Relaxed point defects in CoNiSb6 (C2/m)

Each is one defect in a periodic cell, named by the atoms that it adds and removes. Nearby atoms may have rearranged, and its site needn't be the most stable one. Unless it was free, the lattice is the bulk crystal's, which may come from another functional.

One Co vacancy (Co7Ni8Sb48), relaxed in r2SCAN:
63
Lattice="-12.8634 0 0.0026 -6.4288 9.1218 6.4688 -25.7267 18.2436 0.0052" pbc="T T T"
Co -3.216 2.28 0.001
Co -22.512 6.871 0.009
Co -22.511 11.402 0.005
Co -16.079 11.402 0.003
Co -28.943 15.961 0.01
Sb -36.476 18.237 0.017
Sb -17.198 4.558 0.057
Sb -23.644 9.134 0.064
Sb -30.06 13.679 0.065
Sb -7.517 1.493 1.034
Sb -13.941 3.115 1.047
Sb -13.932 6.01 1.05
Sb -20.367 7.656 1.042
Sb -20.368 10.563 1.042
Sb -26.792 12.237 1.052
Sb -26.799 15.128 1.059
Sb -33.23 16.832 1.055
Sb -25.677 18.239 2.048
Sb -10.684 3.08 2.148
Sb -6.402 4.569 2.076
Sb -12.869 9.13 2.087
Sb -19.274 13.678 2.071
Sb -10.652 6.075 2.199
Sb -17.083 7.621 2.192
Sb -17.046 10.622 2.22
Sb -23.492 12.183 2.196
Sb -23.508 15.174 2.19
Sb -29.948 16.74 2.199
Sb -29.975 19.738 2.181
Ni -12.862 6.841 3.236
Ni -6.43 6.841 3.235
Ni -25.706 11.399 3.224
Ni -19.305 11.402 3.226
Ni -25.725 15.963 3.239
Ni -19.294 15.963 3.238
Ni -32.146 20.524 3.252
Ni -25.745 20.528 3.254
Sb -8.641 6.062 4.281
Sb -15.072 7.608 4.274
Sb -15.04 10.603 4.324
Sb -21.476 12.189 4.297
Sb -21.502 15.186 4.278
Sb -27.942 16.752 4.287
Sb -27.958 19.743 4.282
Sb -34.405 21.304 4.257
Sb -19.322 9.113 4.397
Sb -25.774 13.688 4.43
Sb -32.177 18.248 4.407
Sb -38.581 22.797 4.391
Sb -11.792 7.672 5.423
Sb -11.783 10.568 5.426
Sb -18.207 12.189 5.438
Sb -18.221 15.094 5.422
Sb -24.652 16.798 5.419
Sb -24.659 19.69 5.426
Sb -31.082 21.363 5.435
Sb -31.084 24.27 5.436
Sb -8.526 9.124 6.416
Sb -21.391 18.248 6.413
Sb -27.807 22.792 6.414
Sb -14.975 13.69 6.461
Co -22.508 15.966 6.468
Co -28.938 25.056 6.469

One Ni vacancy (Co8Ni7Sb48), relaxed in r2SCAN:
63
Lattice="-12.8634 0 0.0026 -6.4288 9.1218 6.4688 -25.7267 18.2436 0.0052" pbc="T T T"
Co -16.079 6.841 0.003
Co -9.648 6.841 0.002
Sb -23.617 9.132 0.042
Co -28.927 11.408 0.028
Co -22.525 11.401 0.022
Co -28.943 15.963 0.006
Co -22.511 15.963 0.005
Sb -17.201 4.556 0.053
Sb -30.065 13.689 0.058
Sb -36.523 18.242 0.087
Sb -13.939 5.962 1.047
Sb -33.232 19.692 1.049
Sb -13.923 3.057 1.062
Sb -20.369 7.675 1.053
Sb -20.361 10.567 1.059
Sb -26.79 12.255 1.059
Sb -26.788 15.164 1.06
Sb -33.236 16.798 1.054
Sb -6.407 4.556 2.07
Sb -12.836 9.126 2.062
Sb -19.272 13.683 2.075
Sb -25.733 18.294 2.121
Sb -10.641 6.052 2.187
Sb -17.076 7.618 2.192
Sb -17.091 10.617 2.171
Sb -23.509 12.191 2.208
Sb -23.517 15.187 2.197
Sb -29.945 16.744 2.194
Sb -29.92 19.744 2.224
Sb -36.424 21.291 2.179
Ni -6.425 6.837 3.234
Ni -12.858 6.851 3.237
Ni -19.294 11.402 3.238
Ni -12.862 11.402 3.236
Ni -25.729 15.954 3.238
Ni -19.299 15.967 3.239
Ni -32.157 20.524 3.24
Sb -8.642 6.06 4.282
Sb -15.07 7.618 4.278
Sb -15.078 10.614 4.268
Sb -21.496 12.187 4.304
Sb -21.512 15.186 4.284
Sb -27.947 16.753 4.288
Sb -27.89 19.757 4.301
Sb -34.394 21.304 4.257
Sb -19.315 9.121 4.401
Sb -25.751 13.679 4.414
Sb -32.18 18.249 4.406
Sb -38.58 22.754 4.36
Sb -11.799 7.64 5.415
Sb -11.798 10.549 5.416
Sb -18.226 12.238 5.416
Sb -18.218 15.129 5.423
Sb -24.649 16.843 5.429
Sb -24.664 19.748 5.414
Sb -31.082 21.356 5.432
Sb -31.078 24.25 5.427
Sb -8.522 9.115 6.417
Co -9.661 11.397 6.447
Sb -14.97 13.673 6.433
Sb -21.387 18.249 6.423
Sb -27.791 22.806 6.394
Co -16.062 11.404 6.453

One Sb vacancy (Co8Ni8Sb47), relaxed in r2SCAN:
63
Lattice="-12.8634 0 0.0026 -6.4288 9.1218 6.4688 -25.7267 18.2436 0.0052" pbc="T T T"
Co -9.658 2.269 0.014
Sb -23.612 9.122 0.039
Co -22.521 15.974 0.017
Sb -17.197 4.546 0.065
Sb -30.06 13.697 0.068
Sb -36.657 18.244 0.272
Sb -20.339 7.673 1.02
Sb -20.339 10.571 1.02
Sb -13.903 2.985 1.088
Sb -13.941 5.933 1.068
Sb -26.805 12.31 1.071
Sb -26.767 15.258 1.091
Sb -33.252 16.805 1.068
Sb -33.252 19.682 1.068
Sb -12.827 9.122 2.042
Sb -6.405 4.561 2.072
Sb -19.269 13.683 2.075
Sb -10.65 6.063 2.181
Sb -17.074 7.618 2.188
Sb -17.074 10.626 2.188
Sb -23.513 12.18 2.184
Sb -23.547 15.221 2.217
Sb -29.927 16.742 2.204
Sb -29.927 19.746 2.204
Sb -36.41 21.266 2.22
Ni -19.285 6.845 3.228
Ni -12.871 6.889 3.236
Ni -19.285 11.399 3.228
Ni -12.871 11.355 3.236
Ni -19.289 15.963 3.243
Ni -32.152 20.525 3.245
Ni -25.734 15.793 3.318
Ni -38.598 20.695 3.321
Sb -27.868 16.741 4.242
Sb -27.868 19.746 4.242
Sb -8.647 6.09 4.271
Sb -15.108 7.649 4.313
Sb -15.108 10.595 4.313
Sb -21.51 12.154 4.274
Sb -21.505 15.168 4.281
Sb -34.369 21.319 4.284
Sb -19.315 9.122 4.43
Sb -25.763 13.599 4.444
Sb -32.169 18.244 4.402
Sb -38.626 22.888 4.446
Sb -11.796 7.678 5.429
Sb -11.796 10.566 5.429
Sb -18.215 12.207 5.428
Sb -18.215 15.114 5.426
Sb -24.632 16.797 5.357
Sb -24.632 19.691 5.357
Sb -31.079 21.373 5.429
Sb -31.078 24.28 5.43
Sb -8.531 9.122 6.378
Sb -14.964 13.664 6.435
Sb -21.382 18.244 6.42
Sb -27.828 22.823 6.437
Co -9.66 11.399 6.455
Co -28.924 15.969 6.453
Co -22.5 15.956 6.471
Co -35.363 20.531 6.473
Co -28.924 20.518 6.453
Co -35.387 25.088 6.46
